Relaxed structures from a DFT study of an adlayer of PhMe on Mo(110)

They can include metastable forms and reference structures, such as a clean host or a free molecule. Learned potentials proposed many of the starting structures, and made any amorphous part.

A slab (C14H16Mo100), relaxed in rev-vdW-DF2 with the first 50 atoms held:
130
Lattice="13.6343 0 0 -4.5448 12.8545 0 0 0 25" pbc="T T F"
Mo 0 0 6
Mo 2.727 0 6
Mo 5.454 0 6
Mo 8.181 0 6
Mo 10.907 0 6
Mo -0.909 2.571 6
Mo 1.818 2.571 6
Mo 4.545 2.571 6
Mo 7.272 2.571 6
Mo 9.998 2.571 6
Mo -1.818 5.142 6
Mo 0.909 5.142 6
Mo 3.636 5.142 6
Mo 6.363 5.142 6
Mo 9.089 5.142 6
Mo -2.727 7.713 6
Mo 0 7.713 6
Mo 2.727 7.713 6
Mo 5.454 7.713 6
Mo 8.181 7.713 6
Mo -3.636 10.284 6
Mo -0.909 10.284 6
Mo 1.818 10.284 6
Mo 4.545 10.284 6
Mo 7.272 10.284 6
Mo 0.909 1.286 8.226
Mo 3.636 1.286 8.226
Mo 6.363 1.286 8.226
Mo 9.089 1.286 8.226
Mo 11.816 1.286 8.226
Mo 0 3.856 8.226
Mo 2.727 3.856 8.226
Mo 5.454 3.856 8.226
Mo 8.181 3.856 8.226
Mo 10.907 3.856 8.226
Mo -0.909 6.427 8.226
Mo 1.818 6.427 8.226
Mo 4.545 6.427 8.226
Mo 7.272 6.427 8.226
Mo 9.999 6.427 8.226
Mo -1.818 8.998 8.226
Mo 0.909 8.998 8.226
Mo 3.636 8.998 8.226
Mo 6.363 8.998 8.226
Mo 9.089 8.998 8.226
Mo -2.727 11.569 8.226
Mo 0 11.569 8.226
Mo 2.727 11.569 8.226
Mo 5.454 11.569 8.226
Mo 8.181 11.569 8.226
Mo 4.549 2.576 10.45
Mo 9.996 2.577 10.44
Mo 0.905 5.131 10.448
Mo -1.815 5.155 10.448
Mo 2.733 7.712 10.44
Mo 8.177 7.708 10.449
Mo -0.915 10.29 10.445
Mo 4.556 10.291 10.447
Mo 3.627 12.847 10.447
Mo -4.537 12.851 10.445
Mo 2.729 0.003 10.455
Mo 5.45 0.01 10.461
Mo 10.901 0.005 10.471
Mo -0.912 2.577 10.472
Mo 1.828 2.571 10.461
Mo 7.284 2.558 10.451
Mo 3.619 5.149 10.451
Mo 6.363 5.143 10.471
Mo 9.104 5.135 10.45
Mo 0.007 7.708 10.471
Mo 5.443 7.724 10.45
Mo 10.899 7.713 10.462
Mo 1.824 10.283 10.471
Mo 7.274 10.276 10.462
Mo 9.997 10.282 10.456
Mo 11.879 1.236 12.609
Mo 0.917 1.278 12.603
Mo 3.628 1.274 12.607
Mo 6.343 1.299 12.593
Mo 2.746 3.841 12.592
Mo 5.443 3.842 12.561
Mo 0.011 3.854 12.568
Mo -0.922 6.425 12.578
Mo 7.285 6.447 12.563
Mo 9.983 6.442 12.588
Mo -1.822 9.005 12.601
Mo 0.84 9.04 12.608
Mo 6.382 8.988 12.589
Mo 9.099 9.011 12.605
Mo -2.727 11.569 12.602
Mo -0.01 11.575 12.603
Mo 2.72 11.578 12.567
Mo 5.457 11.557 12.578
Mo 8.189 11.567 12.601
Mo 9.096 1.297 12.682
Mo 10.889 3.854 12.678
Mo 1.829 6.44 12.686
Mo 3.641 8.984 12.673
Mo 8.162 3.871 12.75
Mo 4.565 6.415 12.751
C 10.66 2.027 14.584
C 1.995 8.16 14.582
H 11.546 1.398 14.846
C 8.22 2.249 14.834
C 3.03 5.94 14.842
H 1.104 8.782 14.845
C 9.37 1.377 14.864
C 10.841 3.454 14.865
C 8.347 3.697 14.937
C 9.674 4.278 14.905
C 4.349 6.549 14.937
C 1.82 6.727 14.868
C 4.448 7.995 14.899
C 3.278 8.813 14.861
H 7.265 1.823 15.173
H 2.952 4.899 15.183
H 5.386 8.441 15.246
H 11.768 3.803 15.325
H 9.776 5.311 15.253
H -0.298 6.747 15.346
H 3.293 9.804 15.319
H 5.559 12.243 15.339
H 7.542 4.26 15.413
H 5.152 5.983 15.414
H 0.51 5.173 15.608
H 3.804 12.474 15.601
C 9.333 0.108 15.679
C 0.639 6.265 15.684
H 9.529 0.322 16.747
H 0.775 6.522 16.753

A slab (C14H16Mo100), relaxed in rev-vdW-DF2 with the first 50 atoms held:
130
Lattice="13.6343 0 0 -4.5448 12.8545 0 0 0 25" pbc="T T F"
Mo 0 0 6
Mo 2.727 0 6
Mo 5.454 0 6
Mo 8.181 0 6
Mo 10.907 0 6
Mo -0.909 2.571 6
Mo 1.818 2.571 6
Mo 4.545 2.571 6
Mo 7.272 2.571 6
Mo 9.998 2.571 6
Mo -1.818 5.142 6
Mo 0.909 5.142 6
Mo 3.636 5.142 6
Mo 6.363 5.142 6
Mo 9.089 5.142 6
Mo -2.727 7.713 6
Mo 0 7.713 6
Mo 2.727 7.713 6
Mo 5.454 7.713 6
Mo 8.181 7.713 6
Mo -3.636 10.284 6
Mo -0.909 10.284 6
Mo 1.818 10.284 6
Mo 4.545 10.284 6
Mo 7.272 10.284 6
Mo 0.909 1.286 8.226
Mo 3.636 1.286 8.226
Mo 6.363 1.286 8.226
Mo 9.089 1.286 8.226
Mo 11.816 1.286 8.226
Mo 0 3.856 8.226
Mo 2.727 3.856 8.226
Mo 5.454 3.856 8.226
Mo 8.181 3.856 8.226
Mo 10.907 3.856 8.226
Mo -0.909 6.427 8.226
Mo 1.818 6.427 8.226
Mo 4.545 6.427 8.226
Mo 7.272 6.427 8.226
Mo 9.999 6.427 8.226
Mo -1.818 8.998 8.226
Mo 0.909 8.998 8.226
Mo 3.636 8.998 8.226
Mo 6.363 8.998 8.226
Mo 9.089 8.998 8.226
Mo -2.727 11.569 8.226
Mo 0 11.569 8.226
Mo 2.727 11.569 8.226
Mo 5.454 11.569 8.226
Mo 8.181 11.569 8.226
Mo 1.823 2.567 10.448
Mo 4.545 2.578 10.447
Mo 9.994 2.57 10.439
Mo -1.818 5.142 10.434
Mo 0.003 7.711 10.439
Mo 5.453 7.707 10.445
Mo 1.825 10.293 10.447
Mo 9.992 10.286 10.444
Mo 3.628 12.844 10.449
Mo -4.54 12.851 10.444
Mo 2.726 -0.001 10.453
Mo 5.447 0.005 10.471
Mo 10.901 0.005 10.469
Mo -0.912 2.58 10.476
Mo 7.277 2.553 10.452
Mo 0.889 5.142 10.459
Mo 6.381 5.126 10.459
Mo 9.111 5.143 10.457
Mo 3.62 5.156 10.457
Mo -2.724 7.704 10.478
Mo 2.719 7.73 10.455
Mo 8.174 7.716 10.451
Mo -0.901 10.276 10.47
Mo 4.551 10.278 10.469
Mo 7.272 10.285 10.453
Mo 0.915 1.275 12.604
Mo 3.627 1.286 12.609
Mo 6.345 1.303 12.586
Mo 11.876 1.25 12.609
Mo 0.042 3.84 12.579
Mo 2.747 3.829 12.584
Mo 5.432 3.86 12.586
Mo 4.564 6.425 12.581
Mo 9.956 6.445 12.582
Mo 7.245 6.452 12.586
Mo -1.879 9.04 12.606
Mo 3.655 8.982 12.59
Mo 6.371 8.998 12.609
Mo 9.08 9.009 12.605
Mo -2.729 11.573 12.601
Mo -0.01 11.588 12.592
Mo 2.731 11.568 12.568
Mo 5.464 11.551 12.587
Mo 8.178 11.565 12.604
Mo 9.088 1.298 12.68
Mo 8.152 3.873 12.739
Mo 10.89 3.851 12.662
Mo -0.885 6.429 12.662
Mo 1.851 6.407 12.734
Mo 0.903 8.989 12.69
C 10.689 2.124 14.616
C -0.658 8.219 14.581
C 8.229 2.328 14.835
C 10.841 3.558 14.844
C 9.65 4.365 14.799
C -0.832 6.786 14.849
C 1.782 8.013 14.831
H -1.549 8.838 14.849
C 9.397 1.494 14.862
H 11.576 1.506 14.884
C 8.306 3.789 14.918
C 0.345 5.974 14.877
C 1.668 6.564 14.923
C 0.626 8.876 14.871
H 9.734 5.408 15.136
H 7.286 1.886 15.183
H 0.261 4.936 15.221
H 2.734 8.443 15.175
H 9.351 0.51 15.333
H 11.739 3.937 15.335
H -1.747 6.436 15.331
H 2.476 6.002 15.396
H -0.132 10.844 15.384
H 6.273 4.135 15.592
H 7.289 5.593 15.57
H 1.624 10.643 15.624
C 0.651 10.133 15.705
C 7.293 4.51 15.779
H 0.471 9.897 16.771
H 7.522 4.367 16.852

A slab (C21H24Mo100), relaxed in rev-vdW-DF2 with the first 50 atoms held:
145
Lattice="13.6343 0 0 -4.5448 12.8545 0 0 0 25" pbc="T T F"
Mo 0 0 6
Mo 2.727 0 6
Mo 5.454 0 6
Mo 8.181 0 6
Mo 10.907 0 6
Mo -0.909 2.571 6
Mo 1.818 2.571 6
Mo 4.545 2.571 6
Mo 7.272 2.571 6
Mo 9.998 2.571 6
Mo -1.818 5.142 6
Mo 0.909 5.142 6
Mo 3.636 5.142 6
Mo 6.363 5.142 6
Mo 9.089 5.142 6
Mo -2.727 7.713 6
Mo 0 7.713 6
Mo 2.727 7.713 6
Mo 5.454 7.713 6
Mo 8.181 7.713 6
Mo -3.636 10.284 6
Mo -0.909 10.284 6
Mo 1.818 10.284 6
Mo 4.545 10.284 6
Mo 7.272 10.284 6
Mo 0.909 1.286 8.226
Mo 3.636 1.286 8.226
Mo 6.363 1.286 8.226
Mo 9.089 1.286 8.226
Mo 11.816 1.286 8.226
Mo 0 3.856 8.226
Mo 2.727 3.856 8.226
Mo 5.454 3.856 8.226
Mo 8.181 3.856 8.226
Mo 10.907 3.856 8.226
Mo -0.909 6.427 8.226
Mo 1.818 6.427 8.226
Mo 4.545 6.427 8.226
Mo 7.272 6.427 8.226
Mo 9.999 6.427 8.226
Mo -1.818 8.998 8.226
Mo 0.909 8.998 8.226
Mo 3.636 8.998 8.226
Mo 6.363 8.998 8.226
Mo 9.089 8.998 8.226
Mo -2.727 11.569 8.226
Mo 0 11.569 8.226
Mo 2.727 11.569 8.226
Mo 5.454 11.569 8.226
Mo 8.181 11.569 8.226
Mo 0.005 0 10.444
Mo 1.828 2.578 10.435
Mo 7.271 2.57 10.444
Mo 11.82 5.125 10.445
Mo 0.009 7.709 10.433
Mo 5.455 7.711 10.447
Mo 1.832 10.282 10.446
Mo 7.273 10.282 10.441
Mo 9.979 10.29 10.448
Mo 2.717 0.016 10.465
Mo 8.171 0.002 10.462
Mo -0.89 2.561 10.465
Mo 4.556 2.552 10.466
Mo 9.986 2.583 10.458
Mo 0.898 5.142 10.455
Mo 3.627 5.145 10.464
Mo 6.375 5.132 10.459
Mo 9.09 5.144 10.454
Mo -2.719 7.701 10.46
Mo 2.722 7.723 10.453
Mo 8.184 7.716 10.465
Mo -0.913 10.292 10.475
Mo 4.557 10.277 10.459
Mo 0.91 12.848 10.451
Mo 6.368 12.853 10.466
Mo 3.618 1.264 12.567
Mo 11.781 1.321 12.591
Mo 2.736 3.842 12.56
Mo 0.032 3.857 12.587
Mo 10.95 3.871 12.556
Mo 4.578 6.427 12.583
Mo 9.994 6.422 12.578
Mo 7.262 6.471 12.566
Mo -1.851 9.004 12.585
Mo 3.66 8.973 12.589
Mo 6.366 9.001 12.592
Mo 9.101 8.988 12.584
Mo 2.738 11.524 12.56
Mo 0.029 11.56 12.566
Mo 5.453 11.55 12.581
Mo 0.906 1.281 12.691
Mo 6.354 1.268 12.72
Mo 9.108 1.27 12.652
Mo 5.455 3.866 12.652
Mo 8.187 3.863 12.731
Mo -0.891 6.434 12.675
Mo 0.925 8.97 12.681
Mo -2.692 11.54 12.745
Mo 8.206 11.574 12.703
Mo 1.844 6.413 12.758
C 12.965 0.491 14.596
C -0.701 8.175 14.615
C 7.84 1.249 14.79
C 8.697 2.43 14.765
C 5.846 2.716 14.784
C 6.708 3.895 14.776
C 0.326 5.929 14.809
C 1.759 7.959 14.846
C 1.784 0.305 14.869
C 0.616 1.132 14.878
H 12.08 1.12 14.855
C 6.415 1.4 14.937
C 8.144 3.761 14.942
C 1.674 6.498 14.932
C -0.86 6.745 14.857
H -1.592 8.791 14.871
C 0.594 8.802 14.862
C 9.44 11.116 14.852
C -2.868 11.711 14.933
C 8.235 11.911 14.877
H 9.724 2.307 15.123
H 4.818 2.846 15.136
H 6.277 4.831 15.145
H 0.225 4.888 15.149
H 8.273 0.311 15.15
H 2.731 0.745 15.208
H 2.702 8.399 15.196
H 9.353 10.079 15.201
H 0.649 2.12 15.34
H -1.764 6.366 15.336
H 0.648 9.784 15.337
H 5.841 0.617 15.434
H -2.073 11.152 15.434
H 6.133 11.957 15.403
H 2.678 4.692 15.587
H 9.967 4.708 15.606
H 8.547 5.783 15.604
H 3.7 6.147 15.622
H 6.921 10.383 15.67
C 7.071 11.472 15.731
C 8.883 4.753 15.805
C 2.677 5.774 15.803
H 7.239 11.742 16.792
H 8.721 4.536 16.878
H 2.44 5.913 16.876

A slab (C21H24Mo100), relaxed in rev-vdW-DF2 with the first 50 atoms held:
145
Lattice="13.6343 0 0 -4.5448 12.8545 0 0 0 25" pbc="T T F"
Mo 0 0 6
Mo 2.727 0 6
Mo 5.454 0 6
Mo 8.181 0 6
Mo 10.907 0 6
Mo -0.909 2.571 6
Mo 1.818 2.571 6
Mo 4.545 2.571 6
Mo 7.272 2.571 6
Mo 9.998 2.571 6
Mo -1.818 5.142 6
Mo 0.909 5.142 6
Mo 3.636 5.142 6
Mo 6.363 5.142 6
Mo 9.089 5.142 6
Mo -2.727 7.713 6
Mo 0 7.713 6
Mo 2.727 7.713 6
Mo 5.454 7.713 6
Mo 8.181 7.713 6
Mo -3.636 10.284 6
Mo -0.909 10.284 6
Mo 1.818 10.284 6
Mo 4.545 10.284 6
Mo 7.272 10.284 6
Mo 0.909 1.286 8.226
Mo 3.636 1.286 8.226
Mo 6.363 1.286 8.226
Mo 9.089 1.286 8.226
Mo 11.816 1.286 8.226
Mo 0 3.856 8.226
Mo 2.727 3.856 8.226
Mo 5.454 3.856 8.226
Mo 8.181 3.856 8.226
Mo 10.907 3.856 8.226
Mo -0.909 6.427 8.226
Mo 1.818 6.427 8.226
Mo 4.545 6.427 8.226
Mo 7.272 6.427 8.226
Mo 9.999 6.427 8.226
Mo -1.818 8.998 8.226
Mo 0.909 8.998 8.226
Mo 3.636 8.998 8.226
Mo 6.363 8.998 8.226
Mo 9.089 8.998 8.226
Mo -2.727 11.569 8.226
Mo 0 11.569 8.226
Mo 2.727 11.569 8.226
Mo 5.454 11.569 8.226
Mo 8.181 11.569 8.226
Mo 2.727 0 10.426
Mo 4.55 2.575 10.435
Mo 0.899 5.143 10.436
Mo 6.374 5.147 10.438
Mo 2.723 7.714 10.444
Mo 8.171 7.707 10.445
Mo 4.545 10.295 10.435
Mo 9.992 10.285 10.433
Mo 0.019 0.002 10.461
Mo 5.429 0.001 10.454
Mo 8.153 0.012 10.47
Mo 1.82 2.563 10.474
Mo 7.264 2.586 10.452
Mo 9.998 2.565 10.451
Mo 12.717 2.579 10.454
Mo 3.634 5.145 10.476
Mo 9.094 5.138 10.472
Mo -1.82 5.153 10.462
Mo 0.014 7.698 10.451
Mo 5.442 7.725 10.477
Mo 10.895 7.719 10.462
Mo -0.896 10.28 10.477
Mo 1.839 10.28 10.451
Mo 7.276 10.265 10.456
Mo 6.377 12.838 10.463
Mo 0.859 1.295 12.584
Mo 9.114 1.285 12.587
Mo 11.782 1.313 12.598
Mo 8.194 3.837 12.591
Mo -0.012 3.85 12.589
Mo 2.662 3.859 12.586
Mo 10.907 3.857 12.613
Mo -0.933 6.429 12.59
Mo 4.589 6.4 12.585
Mo 7.277 6.433 12.577
Mo 9.993 6.411 12.594
Mo -1.805 8.98 12.575
Mo 6.353 9.02 12.581
Mo 0.026 11.58 12.566
Mo 2.74 11.561 12.578
Mo 5.443 11.572 12.573
Mo 3.657 1.296 12.668
Mo 5.453 3.848 12.681
Mo 1.813 6.436 12.696
Mo 0.883 9.028 12.743
Mo 3.628 8.986 12.711
Mo 9.089 9.024 12.694
Mo -2.743 11.583 12.653
Mo 8.152 11.586 12.749
Mo 6.391 1.271 12.753
C 3.834 2.996 14.621
C 3.36 7.193 14.597
C -2.917 9.86 14.62
C 4.92 0.78 14.807
C 6.304 2.843 14.811
C 2.368 9.438 14.831
C -2.749 11.294 14.835
C -3.931 12.117 14.78
C 6.256 1.379 14.921
C 3.712 1.562 14.856
H 2.932 3.585 14.889
C 5.117 3.655 14.857
C 2.066 6.574 14.885
H 4.24 6.567 14.865
C 0.91 7.415 14.872
C 3.563 8.626 14.881
C 1.032 8.863 14.922
H -2.041 9.228 14.881
C 9.421 9.243 14.874
C 8.264 10.095 14.855
C 8.353 11.554 14.922
H 0.71 0.307 15.113
H 0.308 12.589 15.145
H 7.236 3.304 15.165
H -0.043 6.983 15.202
H 7.325 9.666 15.217
H 2.468 10.468 15.195
H 2.822 1.164 15.347
H -1.846 11.672 15.32
H 5.152 4.616 15.373
H 2.008 5.592 15.357
H 9.366 8.265 15.356
H 0.254 9.436 15.434
H 11.934 0.528 15.58
H 8.286 1.118 15.633
H 5.598 8.46 15.58
H 6.333 11.96 15.61
H 4.896 10.098 15.742
H 2.773 12.488 15.656
C 7.275 0.72 15.824
C 4.678 9.022 15.816
C 7.365 12.3 15.792
H 7.029 0.897 16.889
H 4.404 8.796 16.865
H 7.596 12.152 16.865

A slab (C21H24Mo100), relaxed in rev-vdW-DF2 with the first 50 atoms held:
145
Lattice="13.6343 0 0 -4.5448 12.8545 0 0 0 25" pbc="T T F"
Mo 0 0 6
Mo 2.727 0 6
Mo 5.454 0 6
Mo 8.181 0 6
Mo 10.907 0 6
Mo -0.909 2.571 6
Mo 1.818 2.571 6
Mo 4.545 2.571 6
Mo 7.272 2.571 6
Mo 9.998 2.571 6
Mo -1.818 5.142 6
Mo 0.909 5.142 6
Mo 3.636 5.142 6
Mo 6.363 5.142 6
Mo 9.089 5.142 6
Mo -2.727 7.713 6
Mo 0 7.713 6
Mo 2.727 7.713 6
Mo 5.454 7.713 6
Mo 8.181 7.713 6
Mo -3.636 10.284 6
Mo -0.909 10.284 6
Mo 1.818 10.284 6
Mo 4.545 10.284 6
Mo 7.272 10.284 6
Mo 0.909 1.286 8.226
Mo 3.636 1.286 8.226
Mo 6.363 1.286 8.226
Mo 9.089 1.286 8.226
Mo 11.816 1.286 8.226
Mo 0 3.856 8.226
Mo 2.727 3.856 8.226
Mo 5.454 3.856 8.226
Mo 8.181 3.856 8.226
Mo 10.907 3.856 8.226
Mo -0.909 6.427 8.226
Mo 1.818 6.427 8.226
Mo 4.545 6.427 8.226
Mo 7.272 6.427 8.226
Mo 9.999 6.427 8.226
Mo -1.818 8.998 8.226
Mo 0.909 8.998 8.226
Mo 3.636 8.998 8.226
Mo 6.363 8.998 8.226
Mo 9.089 8.998 8.226
Mo -2.727 11.569 8.226
Mo 0 11.569 8.226
Mo 2.727 11.569 8.226
Mo 5.454 11.569 8.226
Mo 8.181 11.569 8.226
Mo 0.005 0.001 10.443
Mo 1.826 2.578 10.433
Mo 7.271 2.571 10.444
Mo 11.82 5.127 10.447
Mo 0.006 7.706 10.435
Mo 5.455 7.711 10.446
Mo 1.831 10.284 10.445
Mo 7.273 10.281 10.439
Mo 9.978 10.29 10.448
Mo 2.716 0.016 10.466
Mo 8.17 0.002 10.463
Mo 10.912 -0.001 10.463
Mo -0.89 2.563 10.465
Mo 4.556 2.553 10.467
Mo 9.986 2.585 10.456
Mo 0.9 5.143 10.457
Mo 3.629 5.143 10.462
Mo 6.376 5.132 10.459
Mo 9.091 5.144 10.455
Mo -2.719 7.7 10.461
Mo 2.721 7.722 10.458
Mo 8.184 7.715 10.465
Mo -0.912 10.29 10.477
Mo 4.557 10.275 10.456
Mo 0.908 12.85 10.45
Mo 3.614 1.266 12.566
Mo 11.777 1.321 12.588
Mo 2.73 3.841 12.56
Mo 0.028 3.855 12.585
Mo 10.95 3.871 12.559
Mo 4.58 6.425 12.58
Mo 10.001 6.427 12.58
Mo 7.265 6.471 12.567
Mo -1.844 9.017 12.585
Mo 3.663 8.973 12.592
Mo 6.366 8.999 12.589
Mo 9.101 8.991 12.585
Mo 2.743 11.524 12.553
Mo 5.453 11.547 12.579
Mo 0.026 11.569 12.568
Mo 0.903 1.276 12.691
Mo 6.354 1.267 12.72
Mo 9.107 1.27 12.65
Mo 5.453 3.866 12.656
Mo 8.187 3.864 12.731
Mo -0.886 6.432 12.68
Mo 0.923 8.974 12.684
Mo 8.196 11.574 12.698
Mo 1.848 6.406 12.752
Mo -2.698 11.54 12.751
C 12.939 0.482 14.593
C -0.639 8.274 14.589
H 12.057 1.116 14.847
C 7.84 1.243 14.787
C 8.697 2.425 14.766
C 5.846 2.708 14.785
C 6.707 3.887 14.776
C 1.799 8.02 14.843
H -1.521 8.906 14.847
C 9.399 11.102 14.845
C 1.754 0.283 14.885
C 0.592 1.117 14.878
C 6.415 1.392 14.936
C 8.143 3.756 14.943
C 0.324 6.009 14.893
C 1.658 6.576 14.94
C -0.836 6.846 14.866
C 0.661 8.907 14.865
C -2.905 11.691 14.938
C 8.2 11.905 14.873
H 8.274 0.306 15.146
H 9.724 2.301 15.126
H 4.818 2.839 15.137
H 6.276 4.824 15.144
H 2.701 0.717 15.23
H 0.208 4.976 15.241
H 2.76 8.436 15.176
H 9.307 10.064 15.192
H 0.628 2.107 15.336
H -1.762 6.51 15.336
H 0.034 10.954 15.253
H 5.842 0.609 15.435
H 2.459 6.002 15.41
H 6.093 11.955 15.379
H -2.128 11.128 15.457
H 9.966 4.706 15.61
H 8.543 5.779 15.604
H 1.746 10.617 15.614
C 0.73 10.191 15.655
H 6.875 10.379 15.653
C 7.028 11.468 15.716
C 8.881 4.749 15.807
H 0.465 10.023 16.717
H 7.185 11.738 16.779
H 8.716 4.533 16.88

A slab (C21H24Mo100), relaxed in rev-vdW-DF2 with the first 50 atoms held:
145
Lattice="13.6343 0 0 -4.5448 12.8545 0 0 0 25" pbc="T T F"
Mo 0 0 6
Mo 2.727 0 6
Mo 5.454 0 6
Mo 8.181 0 6
Mo 10.907 0 6
Mo -0.909 2.571 6
Mo 1.818 2.571 6
Mo 4.545 2.571 6
Mo 7.272 2.571 6
Mo 9.998 2.571 6
Mo -1.818 5.142 6
Mo 0.909 5.142 6
Mo 3.636 5.142 6
Mo 6.363 5.142 6
Mo 9.089 5.142 6
Mo -2.727 7.713 6
Mo 0 7.713 6
Mo 2.727 7.713 6
Mo 5.454 7.713 6
Mo 8.181 7.713 6
Mo -3.636 10.284 6
Mo -0.909 10.284 6
Mo 1.818 10.284 6
Mo 4.545 10.284 6
Mo 7.272 10.284 6
Mo 0.909 1.286 8.226
Mo 3.636 1.286 8.226
Mo 6.363 1.286 8.226
Mo 9.089 1.286 8.226
Mo 11.816 1.286 8.226
Mo 0 3.856 8.226
Mo 2.727 3.856 8.226
Mo 5.454 3.856 8.226
Mo 8.181 3.856 8.226
Mo 10.907 3.856 8.226
Mo -0.909 6.427 8.226
Mo 1.818 6.427 8.226
Mo 4.545 6.427 8.226
Mo 7.272 6.427 8.226
Mo 9.999 6.427 8.226
Mo -1.818 8.998 8.226
Mo 0.909 8.998 8.226
Mo 3.636 8.998 8.226
Mo 6.363 8.998 8.226
Mo 9.089 8.998 8.226
Mo -2.727 11.569 8.226
Mo 0 11.569 8.226
Mo 2.727 11.569 8.226
Mo 5.454 11.569 8.226
Mo 8.181 11.569 8.226
Mo 7.28 2.576 10.44
Mo 12.716 2.571 10.442
Mo 3.636 5.126 10.444
Mo 5.458 7.703 10.436
Mo -0.91 10.274 10.443
Mo 1.799 10.287 10.449
Mo 7.28 10.286 10.438
Mo 6.353 12.846 10.447
Mo 0.917 12.853 10.444
Mo 8.172 0.022 10.467
Mo 13.628 0.003 10.465
Mo 1.803 2.579 10.459
Mo 4.561 2.564 10.473
Mo 10.009 2.55 10.465
Mo -1.801 5.137 10.451
Mo 6.35 5.144 10.454
Mo 9.09 5.137 10.475
Mo 0.914 5.153 10.45
Mo -2.726 7.709 10.453
Mo 0.001 7.713 10.469
Mo 2.733 7.703 10.463
Mo 8.169 7.725 10.454
Mo -3.63 10.279 10.46
Mo 4.538 10.289 10.477
Mo -1.802 12.847 10.454
Mo 0.961 1.24 12.61
Mo 3.581 1.317 12.603
Mo 9.088 1.288 12.587
Mo 8.166 3.847 12.558
Mo 2.738 3.864 12.58
Mo 5.476 3.851 12.584
Mo -0.922 6.439 12.597
Mo 1.82 6.425 12.574
Mo 10.014 6.438 12.568
Mo -1.824 9.001 12.589
Mo 0.916 8.983 12.592
Mo 3.612 9.017 12.583
Mo 9.107 8.982 12.594
Mo -2.738 11.556 12.587
Mo 5.486 11.575 12.567
Mo 8.187 11.558 12.568
Mo 6.345 1.269 12.711
Mo 11.823 1.3 12.69
Mo -0.01 3.851 12.684
Mo 4.571 6.426 12.682
Mo 6.372 8.986 12.684
Mo 0.011 11.562 12.676
Mo 2.761 11.551 12.748
Mo 10.886 3.869 12.753
Mo 7.294 6.409 12.757
C 4.747 0.453 14.588
C -0.181 2.125 14.585
C 4.831 8.316 14.592
C 7.186 0.231 14.845
H 3.857 1.079 14.845
H 0.704 1.493 14.845
C -1.187 4.364 14.826
C 7.272 8.075 14.833
C 6.034 1.105 14.883
C 12.166 1.489 14.878
C 11.009 2.326 14.918
C 0.014 3.56 14.861
C 11.121 3.769 14.942
C 5.805 6.059 14.915
C 7.135 6.628 14.944
C 4.641 6.886 14.865
H 3.948 8.944 14.853
C 6.127 8.953 14.868
C 1.187 11.056 14.863
C 2.519 11.637 14.931
C 0.021 11.882 14.863
H 8.13 0.649 15.216
H -1.096 5.405 15.165
H 8.232 8.497 15.161
H 1.083 10.015 15.193
H 12.139 0.5 15.341
H 10.068 1.896 15.275
H 5.696 5.035 15.277
H 3.717 6.545 15.338
H 5.491 10.999 15.254
H -0.909 11.519 15.304
H 2.125 3.514 15.358
H 10.328 4.349 15.42
H 7.938 6.063 15.423
H 5.211 2.983 15.546
H 3.299 11.082 15.457
H 1.334 5.094 15.622
H 7.206 10.671 15.607
H 6.99 2.874 15.694
C 1.191 4.004 15.694
C 6.193 10.239 15.653
C 6.049 2.308 15.791
H 5.934 10.072 16.717
H 5.936 2.002 16.85
H 1.04 3.744 16.76
